Computed properties of Li2FeTe2 (P-4m2)

This crystal was derived from Li2VSe2 (P-4m2; itself a randomly generated crystal) by replacing Se by Te, then replacing V by Fe.

How was it computed?
The geometry is from PBE (GPAW, 550 eV cutoff) under symmetry constraints. Single-point runs followed with rSCAN (VASP) and WC (Quantum ESPRESSO). Values from the machine-learned potential PET-OMat-S follow a separate relaxation.

Computing times, on virtual CPUs of a shared server
Method | k-points | One run
PBE (GPAW) | 8×8×6 | 2.9 min on 2 CPUs
WC (Quantum ESPRESSO) | 8×8×6 | not given
rSCAN (VASP) | 8×8×6 | not given
HSE03 (VASP) | 5×5×3 | not given
PET-OMat-S | n/a | under 1 s on 1 CPU
One run is the wall time to compute the 5-atom cell from scratch, at fixed geometry with those k-points, plus any analysis of its bands, orbitals and charges, which differs between methods.

The density of states is a broadened average over interpolated bands, and can be 20% or more from the value at the Fermi level itself. Bulk Li2FeTe2 was computed with parallel spins. At its relaxed geometry under PBE, the lower of two antiparallel starts ends about 125 meV per magnetic atom lower, so the moment, gap and stability given are not the ground state's.

What does the calculation predict?
Formation energy (eV/atom): PBE gives −0.479, PET-OMat-S gives −0.496
Spin moment per atom (μB): PBE gives 0.80, rSCAN gives 0.80, WC gives 0.80
Volume per atom (Å³): PBE gives 25.80, PET-OMat-S gives 25.86
Bulk modulus (GPa): PET-OMat-S gives 25
Density of states at E_F (states/eV per atom): PBE gives 0.76, rSCAN gives 0.23, WC gives 0.98

It has no band gap in PBE, and the states at the Fermi level are mainly Fe d. In ABINIT, PBE converged to another spin state.

What is known of its stability?
At 0 K, PET-OMat-S finds no imaginary vibration in a supercell of 40 atoms.

Where are the atoms?
The crystal is tetragonal, P-4m2 (No. 115), with a = 4.402 Å, c = 6.658 Å. Its sites are Li 1d (0, 0, 1/2), 1a (0, 0, 0); Fe 1c (1/2, 1/2, 1/2); Te 2g (0, 1/2, 0.264).